Relaxed structures from a DFT study of an O vacancy in a stack of amorphous HfO2 between TiN(001) electrodes

They can include metastable forms and reference structures, such as a clean host or a free molecule. Learned potentials proposed many of the starting structures, and made any amorphous part.

A periodic cell (Hf53N65O105Ti65, net moment 1 μB), relaxed in r2SCAN:
288
Lattice="10.79 0 0 0 10.79 0 -0.3902 -0.1193 27.2244" pbc="T T T"
Ti 2.391 0.704 0.029
Ti 8.139 4.046 0.034
Ti 1.602 4.893 0.033
Ti 5.691 5.683 0.013
N 7.763 6.124 0.041
N 1.139 6.916 0.023
Ti 3.23 7.326 0.034
N 0.317 0.293 0.052
N 4.47 1.143 0.052
Ti 6.53 1.659 0.06
N 8.619 1.966 0.058
Ti 10.686 2.292 0.065
Ti 9.842 6.525 0.07
Ti 7.319 8.117 0.053
Ti 0.747 9.02 0.081
Ti 4.866 9.873 0.068
Ti 9.07 10.744 0.093
N 2.392 0.718 2.123
Ti 4.465 1.133 2.124
N 6.535 1.561 2.13
Ti 8.615 1.971 2.139
N 10.693 2.375 2.111
Ti 1.99 2.784 2.095
N 4.045 3.214 2.083
Ti 6.11 3.62 2.101
N 8.19 4.043 2.112
Ti 10.281 4.457 2.076
N 1.562 4.859 2.097
Ti 3.613 5.291 2.08
N 5.699 5.701 2.087
Ti 7.774 6.119 2.133
N 9.854 6.527 2.127
Ti 1.145 6.926 2.129
N 3.22 7.354 2.103
Ti 5.304 7.777 2.12
N 7.364 8.195 2.113
Ti 9.437 8.594 2.072
N 0.731 9.016 2.139
Ti 2.811 9.431 2.055
N 4.875 9.852 2.132
Ti 6.938 10.29 2.074
N 9.031 10.688 2.136
Ti 0.316 0.314 2.151
N 4.46 1.142 4.245
Ti 6.54 1.544 4.246
N 8.614 1.966 4.241
Ti 10.687 2.38 4.212
N 1.972 2.797 4.22
Ti 4.043 3.219 4.213
N 6.118 3.63 4.214
Ti 8.197 4.042 4.222
N 10.275 4.456 4.215
Ti 1.569 4.868 4.202
N 3.629 5.285 4.217
Ti 5.694 5.703 4.216
N 7.786 6.119 4.228
Ti 9.863 6.537 4.241
N 1.145 6.947 4.221
Ti 3.215 7.374 4.217
N 5.297 7.78 4.21
Ti 7.38 8.208 4.231
N 9.446 8.609 4.237
Ti 0.73 9.033 4.233
N 2.806 9.441 4.234
Ti 4.876 9.85 4.235
N 6.954 10.269 4.233
N 0.315 0.309 4.259
Ti 2.391 0.712 4.258
Ti 9.029 10.678 4.261
N 6.539 1.549 6.347
Ti 8.608 1.974 6.347
Ti 1.952 2.797 6.343
N 4.041 3.214 6.327
Ti 6.122 3.62 6.316
N 8.201 4.036 6.328
Ti 10.29 4.46 6.331
N 5.712 5.705 6.301
Ti 7.796 6.111 6.339
N 9.867 6.53 6.348
Ti 1.126 6.954 6.307
N 3.223 7.368 6.311
Ti 5.32 7.793 6.298
N 7.387 8.196 6.338
N 0.729 9.034 6.346
N 4.881 9.864 6.348
Ti 0.311 0.326 6.369
N 2.377 0.744 6.362
Ti 4.45 1.165 6.388
N 10.68 2.387 6.374
N 1.558 4.877 6.362
Ti 3.64 5.266 6.369
Ti 9.466 8.604 6.381
Ti 2.797 9.463 6.412
Ti 6.957 10.261 6.381
N 9.03 10.683 6.383
Ti 3.228 7.345 8.288
Ti 2.324 0.783 8.424
Ti 6.552 1.538 8.403
Ti 4.047 3.292 8.396
N 6.121 3.623 8.372
Ti 8.194 3.973 8.386
N 10.282 4.459 8.429
Ti 5.713 5.735 8.356
Ti 9.953 6.503 8.425
N 1.16 6.969 8.415
N 5.308 7.791 8.4
Ti 7.384 8.225 8.397
Ti 0.716 9.002 8.4
Ti 4.933 9.798 8.396
N 0.311 0.333 8.549
N 4.439 1.176 8.548
N 8.577 1.955 8.512
Ti 10.665 2.443 8.528
N 1.948 2.823 8.452
Ti 1.518 4.877 8.5
N 3.636 5.332 8.526
N 7.805 6.102 8.474
N 9.488 8.603 8.55
N 2.825 9.419 8.543
Ti 9.022 10.7 8.467
N 6.955 10.239 8.565
O 8.182 4.036 10.441
O 5.736 5.753 10.408
O 10.377 2.288 10.507
O 7.632 8.136 10.477
O 0.749 9.235 10.524
O 2.43 0.585 10.629
O 6.526 1.299 10.579
O 4.068 3.347 10.579
O 1.678 5.181 10.577
Hf 7.697 5.969 10.627
O 9.827 6.488 10.585
O 4.791 10.05 10.637
Hf 4.433 1.42 10.714
Hf 3.774 5.344 10.724
Hf 2.834 9.26 10.673
O 8.996 10.639 10.695
O 3.417 7.387 11.129
Hf 0.3 0.588 11.231
Hf 9.719 8.492 11.166
Hf 8.308 2.213 11.251
Hf 6.772 9.874 11.267
Hf 0.57 5.582 12.188
O 5.707 8.472 12.537
O 8.331 9.002 12.642
O 7.644 6.126 12.679
O 1.278 1.388 12.814
O 9.584 1.561 12.806
O 4.16 1.652 12.779
O 7.237 3.049 12.754
O 4.231 5.413 12.802
O 10.521 7.411 12.762
O 2.642 9.287 12.829
O -0.115 9.922 12.809
O 6.967 0.269 12.946
O 10.019 4.334 12.977
O 1.886 4.014 13.075
Hf 3.979 7.489 13.282
O 1.898 6.615 13.54
Hf 3.794 3.613 13.716
Hf 2.783 0.452 13.767
Hf 7.187 7.779 13.821
Hf 8.949 10.662 13.803
Hf 7.796 4.494 13.88
Hf 0.393 2.88 13.995
Hf 0.849 8.462 14.129
O 5.472 7.168 14.691
O 4.425 10.311 14.739
Hf 6.096 0.747 14.784
O 2.446 2.213 14.858
O 7.349 9.413 15.014
O 6.269 4.709 15.104
O 8.048 1.185 15.17
O 5.002 2.372 15.153
O 2.962 7.916 15.185
O 1.718 10.162 15.165
O 9.878 9.618 15.342
O 8.987 3.89 15.376
O 8.185 6.561 15.354
O -0.092 1.564 15.512
O 3.45 4.55 15.487
O 0.601 4.66 15.477
Hf 2.065 6.017 15.663
O 0.305 7.195 15.765
Hf 9.75 5.55 16.435
Hf 6.224 6.21 16.41
Hf 3.797 9.42 16.476
Hf 3.542 2.643 16.636
O 6.214 0.001 16.741
Hf 9.018 2.322 16.661
Hf 0.403 10.645 16.656
Hf 8.054 9.658 16.913
O 3.306 0.685 17.093
O 4.836 7.785 17.145
O 9.329 0.468 17.448
O 7.329 2.45 17.652
O 10.201 3.623 17.725
O 7.708 5.28 17.695
O 2.169 6.458 17.713
O 2.01 9.301 17.702
O 4.999 5.228 17.822
O 7.317 7.898 17.833
O 10.152 9.147 17.947
O 2.377 3.659 17.997
O 1.024 1.081 18.148
O 4.921 2.551 18.082
O 10.111 6.461 18.267
O 4.537 9.898 18.497
Hf 0.811 7.806 18.589
Hf 5.974 0.868 18.68
Hf 6.386 3.907 18.703
O 7.557 10.404 18.871
Hf 3.278 5.283 19.03
Hf 5.552 8.133 19.044
Hf 2.706 0.085 19.067
Hf 0.706 2.876 19.134
Hf 8.343 6.565 19.482
Hf 9.531 10.408 19.591
O 9.731 1.611 19.886
O 6.861 2.212 20.053
O 4.196 6.967 20.127
O 0.722 9.91 20.062
O 4.47 1.026 20.246
O 8.764 8.513 20.151
O 4.745 4.279 20.28
O 7.569 4.713 20.267
O 1.45 6.946 20.33
O 1.962 1.579 20.418
O 2.104 4.287 20.409
O 10.352 3.84 20.518
O 5.92 9.349 20.636
O 3.076 9.612 20.77
Hf 8.531 2.9 20.893
O 9.62 6.275 21.147
Hf 5.834 5.759 21.447
Hf 3.525 2.791 21.486
Hf 0.556 5.272 21.548
Hf 1.473 -0.062 21.813
Hf 2.832 7.618 21.835
Hf 7.623 8.948 21.774
O 9.104 10.551 21.805
Hf 4.712 10.445 21.872
O 3.217 0.881 22.578
O 5.004 3.063 22.747
O 4.159 6.144 22.715
O 6.487 7.374 22.749
O 8.387 2.338 22.759
O 2.225 3.561 22.922
O 6.96 4.844 22.882
Hf 8.549 6.135 22.904
O 1.695 6.265 22.899
O 4.204 8.714 22.895
O 1.658 9.08 22.913
O 0.526 1.199 23.028
O 6.465 10.354 22.961
O 10.028 4.703 23.064
O 8.957 8.132 23.074
Hf 9.409 0.925 23.527
Hf 2.947 5.236 24.33
Hf 5.169 7.534 24.373
Hf 5.899 3.561 24.48
Hf 1.696 2.372 24.6
Hf 2.327 9.276 24.928
O 10.347 2.278 25.045
O 5.113 5.51 25.015
O 9.245 6.347 25.002
O 3.056 7.252 25.036
Hf 6.415 10.441 25.044
O 8.578 10.488 24.956
O 6.123 1.601 25.118
O 3.593 3.298 25.094
Hf 9.8 4.285 25.067
O 1.167 4.521 25.139
Hf 9.201 8.409 25.072
O 2.11 0.499 25.17
O 7.822 3.879 25.195
O 6.952 8.274 25.166
O 0.337 8.911 25.211
O 4.552 9.554 25.174
N 1.594 2.627 27.084
N 5.713 3.538 27.105
N 2.425 9.289 27.119
Ti 3.667 3.078 27.192
N 9.881 4.318 27.183
N 3.224 5.168 27.168
N 4.916 7.638 27.187
N 9.037 8.497 27.196
N 6.562 10.201 27.18

A periodic cell (Hf53N65O105Ti65), relaxed in r2SCAN:
288
Lattice="10.79 0 0 0 10.79 0 -0.3902 -0.1193 27.2244" pbc="T T T"
Ti 4.006 3.171 -0.001
N 1.088 6.906 0.039
N 9.368 8.605 0.001
N 0.265 0.283 0.071
Ti 2.339 0.698 0.069
N 4.423 1.13 0.065
Ti 6.487 1.638 0.07
N 8.578 1.95 0.078
Ti 10.642 2.282 0.091
Ti 8.122 4.027 0.069
Ti 1.555 4.872 0.062
Ti 5.647 5.653 0.051
N 7.725 6.104 0.055
Ti 9.808 6.511 0.085
Ti 3.145 7.306 0.066
Ti 7.291 8.1 0.073
Ti 0.672 9.006 0.109
Ti 4.818 9.887 0.081
Ti 9.018 10.739 0.107
N 2.35 0.705 2.148
Ti 4.426 1.116 2.142
N 6.495 1.544 2.138
N 10.652 2.362 2.13
Ti 1.946 2.77 2.113
N 4.007 3.198 2.101
Ti 6.076 3.606 2.106
N 8.152 4.027 2.134
Ti 10.239 4.442 2.092
N 1.522 4.846 2.118
Ti 3.573 5.276 2.099
N 5.658 5.686 2.11
Ti 7.731 6.107 2.146
N 9.813 6.513 2.143
N 3.177 7.34 2.122
Ti 5.259 7.765 2.111
N 7.321 8.179 2.122
Ti 9.391 8.582 2.078
Ti 2.77 9.419 2.072
N 4.832 9.838 2.143
Ti 6.894 10.269 2.064
Ti 0.274 0.301 2.171
Ti 8.577 1.951 2.161
Ti 1.105 6.914 2.151
N 0.689 9.003 2.164
N 8.987 10.672 2.151
Ti 10.652 2.366 4.226
N 1.936 2.783 4.237
Ti 4.01 3.205 4.222
N 6.084 3.613 4.221
Ti 8.162 4.026 4.233
N 10.24 4.442 4.228
Ti 1.534 4.854 4.219
N 3.595 5.271 4.231
Ti 5.658 5.69 4.22
N 7.752 6.104 4.238
N 1.109 6.932 4.236
Ti 3.179 7.361 4.223
N 5.263 7.766 4.209
Ti 7.344 8.196 4.241
N 2.771 9.428 4.247
Ti 4.847 9.835 4.242
N 6.919 10.254 4.24
N 0.279 0.296 4.275
Ti 2.357 0.697 4.272
N 4.426 1.127 4.258
Ti 6.505 1.524 4.258
N 8.58 1.95 4.25
Ti 9.828 6.524 4.259
N 9.411 8.595 4.25
Ti 0.692 9.019 4.254
Ti 8.991 10.66 4.28
Ti 8.578 1.957 6.346
N 4.011 3.201 6.337
Ti 6.09 3.605 6.324
N 8.171 4.021 6.338
Ti 10.262 4.446 6.343
N 5.682 5.691 6.308
Ti 7.767 6.096 6.343
Ti 1.097 6.94 6.317
N 3.196 7.355 6.318
Ti 5.294 7.779 6.306
N 7.359 8.18 6.34
Ti 0.282 0.314 6.383
N 2.349 0.731 6.373
Ti 4.422 1.152 6.396
N 6.511 1.534 6.352
N 10.652 2.373 6.386
Ti 1.926 2.784 6.357
N 1.53 4.863 6.374
Ti 3.609 5.252 6.377
N 9.839 6.514 6.358
Ti 9.437 8.587 6.399
N 0.701 9.021 6.358
Ti 2.773 9.45 6.42
N 4.854 9.849 6.354
Ti 6.928 10.245 6.401
N 9.001 10.668 6.396
Ti 3.208 7.33 8.293
Ti 2.303 0.773 8.43
Ti 6.532 1.53 8.406
Ti 4.021 3.286 8.405
N 6.095 3.609 8.377
Ti 8.165 3.949 8.392
N 10.254 4.443 8.444
Ti 5.691 5.72 8.359
Ti 9.93 6.482 8.428
N 1.139 6.955 8.421
N 5.285 7.775 8.402
Ti 7.359 8.199 8.397
Ti 0.704 8.986 8.404
Ti 4.911 9.785 8.402
N 4.416 1.165 8.547
N 8.557 1.939 8.488
Ti 10.631 2.435 8.542
N 1.922 2.811 8.466
Ti 1.496 4.865 8.509
N 3.614 5.322 8.535
N 7.782 6.08 8.473
N 2.809 9.407 8.547
Ti 9.002 10.693 8.474
N 0.292 0.325 8.573
N 9.475 8.588 8.573
N 6.936 10.219 8.605
O 5.72 5.743 10.4
O 10.319 2.276 10.516
O 8.123 3.993 10.464
O 7.612 8.105 10.458
O 0.755 9.221 10.518
O 2.426 0.572 10.638
O 6.503 1.329 10.551
O 4.041 3.343 10.614
O 1.669 5.184 10.575
Hf 7.685 5.936 10.628
O 9.806 6.462 10.584
O 4.787 10.045 10.637
Hf 4.422 1.415 10.702
Hf 3.766 5.348 10.734
Hf 2.836 9.243 10.673
O 8.99 10.632 10.695
O 3.42 7.382 11.141
Hf 9.722 8.468 11.112
Hf 0.302 0.595 11.201
Hf 6.79 9.864 11.197
Hf 8.247 2.204 11.343
Hf 0.594 5.592 12.199
O 5.731 8.472 12.523
O 8.358 8.981 12.582
O 7.601 6.097 12.656
O 10.559 7.428 12.736
O 7.06 0.353 12.825
O 1.284 1.425 12.781
O 4.219 1.623 12.786
O 4.271 5.429 12.815
O 2.646 9.275 12.831
O -0.086 9.941 12.791
O 9.589 1.602 12.858
O 7.202 3.047 12.864
O 10.044 4.35 12.959
O 1.901 4.036 13.065
Hf 4.037 7.502 13.309
O 1.947 6.649 13.558
Hf 2.776 0.457 13.737
Hf 3.809 3.62 13.685
Hf 8.97 10.648 13.719
Hf 7.224 7.766 13.79
Hf 0.396 2.901 13.981
Hf 7.785 4.542 13.959
Hf 0.907 8.475 14.087
Hf 6.081 0.813 14.636
O 5.543 7.206 14.737
O 4.446 10.354 14.666
O 2.47 2.214 14.834
O 7.335 9.5 14.815
O 5.029 2.431 15.116
O 1.719 10.172 15.127
O 6.34 4.761 15.23
O 8.312 6.507 15.227
O 3.084 7.941 15.222
O 8.062 1.067 15.264
O 9.869 9.699 15.341
O 9.077 3.888 15.351
O -0.043 1.605 15.534
O 3.458 4.557 15.451
O 0.648 4.724 15.475
Hf 2.136 6.068 15.672
O 0.381 7.263 15.771
Hf 9.814 5.618 16.396
Hf 6.325 6.331 16.519
Hf 3.984 9.484 16.497
O 6.085 0.004 16.618
Hf 3.551 2.687 16.599
Hf 8.108 9.915 16.635
Hf 9.089 2.371 16.66
Hf 0.49 10.676 16.653
O 3.355 0.71 17.074
O 5.028 7.876 17.262
O 7.574 8.063 17.307
O 9.427 0.533 17.501
O 7.375 2.479 17.626
O 10.259 3.628 17.742
O 7.828 5.295 17.71
O 2.247 6.466 17.723
O 2.142 9.314 17.718
O 5.012 5.206 17.776
O 10.311 9.205 17.939
O 4.968 2.581 18.011
O 2.413 3.645 18.008
O 1.111 1.085 18.158
O 10.148 6.514 18.267
O 4.622 9.981 18.529
Hf 5.94 0.938 18.619
Hf 0.909 7.819 18.583
Hf 6.411 3.934 18.661
O 7.507 10.352 18.672
Hf 6.236 8.554 18.802
Hf 3.378 5.322 19.045
Hf 2.775 0.084 19.061
Hf 0.774 2.888 19.124
Hf 8.402 6.456 19.472
Hf 9.575 10.389 19.493
O 9.805 1.576 19.867
O 6.911 2.166 20.012
O 8.523 8.523 19.989
O 0.713 9.89 20.112
O 4.484 1.073 20.237
O 4.782 4.115 20.197
O 7.557 4.681 20.325
O 2.149 4.262 20.426
O 4.179 6.659 20.41
O 1.469 6.983 20.353
O 1.967 1.559 20.452
O 10.376 3.869 20.491
O 6.028 9.425 20.642
Hf 8.595 2.849 20.832
O 3.126 9.595 20.785
O 9.651 6.347 21.158
Hf 3.469 2.782 21.469
Hf 0.585 5.303 21.529
Hf 5.655 5.415 21.634
O 7.043 7.028 21.715
Hf 1.519 -0.09 21.825
Hf 2.984 7.584 21.849
Hf 7.697 9.072 21.8
O 9.141 10.549 21.75
Hf 4.756 10.421 21.851
O 3.308 0.923 22.578
O 8.42 2.349 22.708
O 4.942 3.556 22.704
O 2.183 3.509 22.946
O 1.832 6.193 22.854
Hf 8.572 6.175 22.908
O 4.447 8.649 22.87
O 4.31 6.233 22.967
O 1.794 9.087 22.957
O 6.518 10.408 22.954
O 0.531 1.127 23.052
O 10.05 4.738 23.056
O 8.922 8.169 23.116
O 6.95 4.974 23.18
Hf 9.405 0.943 23.554
Hf 2.93 5.163 24.377
Hf 1.653 2.356 24.63
Hf 5.903 3.618 24.617
Hf 4.965 7.541 24.666
O 10.301 2.271 25.025
O 9.211 6.344 25.005
O 6.866 8.232 25.02
Hf 2.212 9.291 25.009
Hf 6.354 10.444 25.043
O 8.527 10.495 24.95
O 6.058 1.603 25.068
O 3.548 3.25 25.114
Hf 9.778 4.301 25.076
O 2.925 7.235 25.094
Hf 9.122 8.414 25.126
O 2.056 0.498 25.202
O 1.134 4.512 25.154
O 5.035 5.483 25.169
O 0.248 8.92 25.212
O 4.446 9.589 25.18
O 7.824 3.806 25.253
N 1.544 2.617 27.099
N 5.68 3.517 27.095
N 4.871 7.623 27.099
N 9.847 4.303 27.194
N 3.173 5.148 27.194
N 2.364 9.28 27.17
N 6.516 10.178 27.161

A periodic cell (Hf53N65O105Ti65, net moment 1 μB), relaxed in r2SCAN:
288
Lattice="10.79 0 0 0 10.79 0 -0.3902 -0.1193 27.2244" pbc="T T T"
Ti 4.001 3.164 0.012
N 1.083 6.903 0.034
N 0.263 0.278 0.071
Ti 2.337 0.692 0.077
N 4.42 1.124 0.062
Ti 6.486 1.621 0.073
N 8.576 1.945 0.079
Ti 10.637 2.275 0.097
Ti 8.122 4.021 0.081
Ti 1.544 4.871 0.068
Ti 5.645 5.653 0.055
N 7.726 6.098 0.051
Ti 9.807 6.509 0.088
Ti 3.134 7.299 0.068
Ti 7.297 8.096 0.075
Ti 0.664 9 0.106
Ti 4.825 9.893 0.077
Ti 9.016 10.735 0.109
Ti 4.423 1.111 2.143
N 6.493 1.538 2.139
N 10.649 2.357 2.135
Ti 1.941 2.765 2.111
N 4.004 3.194 2.102
Ti 6.075 3.604 2.098
N 8.15 4.022 2.141
Ti 10.234 4.436 2.091
N 1.518 4.842 2.12
Ti 3.572 5.272 2.09
N 5.655 5.682 2.109
Ti 7.725 6.104 2.145
N 9.81 6.509 2.145
N 3.174 7.337 2.122
Ti 5.258 7.76 2.105
N 7.32 8.174 2.125
Ti 9.39 8.579 2.074
Ti 2.767 9.415 2.065
N 4.831 9.834 2.142
Ti 6.893 10.261 2.06
Ti 0.273 0.295 2.171
N 2.348 0.701 2.152
Ti 8.576 1.944 2.164
Ti 1.103 6.912 2.152
N 0.686 8.999 2.165
N 8.985 10.666 2.154
Ti 10.651 2.363 4.23
N 1.934 2.779 4.237
Ti 4.007 3.201 4.215
N 6.083 3.609 4.22
Ti 8.159 4.022 4.235
N 10.238 4.438 4.23
Ti 1.533 4.851 4.219
N 3.593 5.267 4.229
Ti 5.655 5.686 4.216
N 7.75 6.1 4.242
N 1.107 6.928 4.237
Ti 3.178 7.356 4.222
N 5.262 7.761 4.207
Ti 7.342 8.192 4.245
N 2.769 9.423 4.244
Ti 4.846 9.831 4.243
N 6.917 10.249 4.24
N 0.277 0.291 4.279
Ti 2.355 0.692 4.273
N 4.424 1.123 4.259
Ti 6.503 1.518 4.259
N 8.578 1.945 4.253
Ti 9.825 6.52 4.264
N 9.409 8.59 4.25
Ti 0.69 9.014 4.26
Ti 8.989 10.655 4.285
Ti 8.575 1.955 6.347
N 4.01 3.197 6.334
Ti 6.088 3.602 6.328
N 8.169 4.018 6.345
Ti 10.259 4.443 6.348
N 5.682 5.686 6.309
Ti 7.764 6.091 6.349
Ti 1.095 6.935 6.316
N 3.195 7.35 6.315
Ti 5.296 7.773 6.307
N 7.359 8.175 6.343
Ti 0.281 0.31 6.388
N 2.348 0.727 6.373
Ti 4.421 1.149 6.397
N 6.51 1.53 6.351
N 10.65 2.369 6.39
Ti 1.925 2.781 6.36
N 1.528 4.859 6.373
Ti 3.61 5.246 6.381
N 9.836 6.51 6.362
Ti 9.435 8.581 6.403
N 0.7 9.016 6.359
Ti 2.773 9.446 6.42
N 4.854 9.844 6.352
Ti 6.927 10.24 6.406
N 9 10.664 6.398
Ti 3.21 7.325 8.286
Ti 2.302 0.771 8.428
Ti 6.537 1.532 8.403
Ti 4.018 3.284 8.405
N 6.093 3.606 8.382
Ti 8.161 3.952 8.404
Ti 5.695 5.717 8.366
Ti 9.923 6.475 8.431
N 1.138 6.951 8.42
N 5.285 7.769 8.405
Ti 7.361 8.188 8.399
Ti 0.704 8.975 8.404
Ti 4.915 9.778 8.399
N 4.417 1.158 8.541
N 8.556 1.937 8.481
Ti 10.622 2.437 8.539
N 1.921 2.808 8.469
N 10.249 4.44 8.454
Ti 1.495 4.863 8.504
N 3.615 5.319 8.537
N 7.781 6.076 8.499
N 2.81 9.404 8.54
Ti 9.002 10.689 8.473
N 0.293 0.323 8.595
N 9.474 8.582 8.58
N 6.938 10.213 8.618
O 5.72 5.742 10.415
O 6.504 1.35 10.536
O 10.287 2.272 10.521
O 8.096 3.99 10.499
O 7.617 8.101 10.472
O 0.76 9.201 10.518
O 4.032 3.337 10.627
O 1.667 5.188 10.571
O 9.806 6.455 10.603
O 4.798 10.039 10.639
O 2.439 0.555 10.656
Hf 4.431 1.411 10.677
Hf 3.76 5.339 10.723
Hf 7.675 5.938 10.669
Hf 2.842 9.231 10.656
O 9.002 10.617 10.701
Hf 9.72 8.468 11.116
Hf 0.299 0.591 11.159
O 3.441 7.376 11.151
Hf 6.8 9.858 11.183
Hf 8.224 2.207 11.386
Hf 0.578 5.604 12.18
O 5.749 8.492 12.552
O 8.371 8.983 12.608
O 1.28 1.463 12.737
O 7.598 6.142 12.717
O 10.567 7.441 12.739
O 7.114 0.416 12.757
O 4.263 1.62 12.789
O 4.286 5.421 12.819
O 2.655 9.267 12.815
O -0.057 9.965 12.792
O 9.591 1.635 12.885
O 7.166 3.06 12.934
O 10.037 4.363 12.954
O 1.898 4.047 13.055
Hf 4.062 7.492 13.282
O 1.947 6.635 13.543
Hf 2.762 0.465 13.655
Hf 3.796 3.62 13.671
Hf 8.992 10.664 13.71
Hf 0.391 2.913 13.947
Hf 7.232 7.829 13.884
Hf 7.742 4.575 14.006
Hf 0.939 8.466 14.068
Hf 6.089 0.87 14.541
O 4.447 10.416 14.627
O 5.54 7.183 14.748
O 2.496 2.204 14.801
O 7.247 9.645 14.761
O 5.047 2.474 15.11
O 1.761 10.176 15.112
O 8.058 1.116 15.249
O 3.059 7.964 15.168
O 9.084 3.918 15.346
O 8.311 6.553 15.33
O 9.835 9.729 15.341
O 6.361 4.781 15.356
O -0.022 1.622 15.518
O 3.463 4.553 15.464
O 0.662 4.727 15.476
Hf 2.142 6.071 15.653
O 0.393 7.262 15.771
Hf 9.835 5.61 16.419
Hf 3.907 9.545 16.401
O 6.057 0.105 16.619
Hf 9.122 2.388 16.636
Hf 3.586 2.656 16.569
Hf 6.338 6.391 16.571
Hf 7.984 10.062 16.634
Hf 0.487 10.671 16.611
O 3.241 0.718 17.053
O 4.872 7.903 17.183
O 9.456 0.544 17.452
O 7.425 2.43 17.64
O 10.301 3.639 17.726
O 7.878 5.248 17.732
O 2.245 6.449 17.736
O 2.148 9.287 17.717
O 5.066 5.269 17.912
O 10.358 9.197 17.907
O 4.99 2.526 18.012
O 2.438 3.616 18.009
O 1.05 1.046 18.198
O 10.156 6.522 18.308
O 4.568 10.016 18.462
Hf 6.451 3.868 18.626
O 6.885 7.344 18.641
Hf 0.932 7.838 18.624
Hf 5.998 0.85 18.662
O 7.603 10.369 18.668
Hf 3.3 5.212 19.025
Hf 2.732 0.092 19.059
Hf 0.732 2.86 19.144
Hf 5.235 8.207 19.172
Hf 9.626 10.394 19.42
Hf 8.478 6.502 19.527
O 9.818 1.597 19.866
O 6.9 2.173 20.024
O 8.881 8.542 20.075
O 0.813 9.871 20.096
O 4.492 1.032 20.26
O 4.717 4.114 20.255
O 7.509 4.68 20.314
O 4.265 6.786 20.276
O 2.118 4.204 20.435
O 1.564 6.903 20.359
O 1.978 1.542 20.472
O 10.335 3.892 20.466
O 6.056 9.456 20.553
O 3.224 9.488 20.723
Hf 8.587 2.842 20.84
O 9.729 6.331 21.189
Hf 3.493 2.746 21.497
O 7.113 6.974 21.481
Hf 0.612 5.232 21.584
Hf 5.685 5.301 21.703
Hf 7.772 9.092 21.682
Hf 1.542 -0.087 21.843
O 9.168 10.595 21.756
Hf 2.944 7.573 21.913
Hf 4.79 10.387 21.879
O 3.322 0.861 22.579
O 8.414 2.359 22.713
O 5.024 3.47 22.717
O 4.519 8.571 22.841
O 2.193 3.502 22.945
O 4.253 6.138 22.873
O 1.776 6.205 22.911
Hf 8.595 6.177 22.895
O 1.858 9.067 22.941
O 6.551 10.386 22.92
O 0.539 1.104 23.05
O 10.03 4.703 23.059
O 8.83 8.176 23.104
O 6.959 5.035 23.213
Hf 9.4 0.941 23.553
Hf 2.912 5.173 24.43
Hf 1.644 2.359 24.673
Hf 5.883 3.575 24.699
Hf 4.98 7.534 24.721
O 8.533 10.494 24.946
O 10.295 2.267 25.018
O 9.219 6.343 24.975
O 6.872 8.224 25.033
Hf 6.371 10.42 25.037
O 6.048 1.571 25.067
O 3.548 3.247 25.111
Hf 9.758 4.293 25.093
O 5.019 5.486 25.146
O 2.927 7.24 25.072
Hf 9.119 8.413 25.127
Hf 2.213 9.293 25.053
O 2.056 0.499 25.198
O 1.117 4.508 25.155
O 0.246 8.918 25.183
O 4.447 9.592 25.152
O 7.812 3.788 25.25
N 1.539 2.611 27.083
N 5.675 3.511 27.073
N 4.87 7.621 27.071
N 9.841 4.296 27.2
N 3.166 5.145 27.168
N 8.977 8.483 27.222
N 2.365 9.276 27.177
N 6.517 10.172 27.154
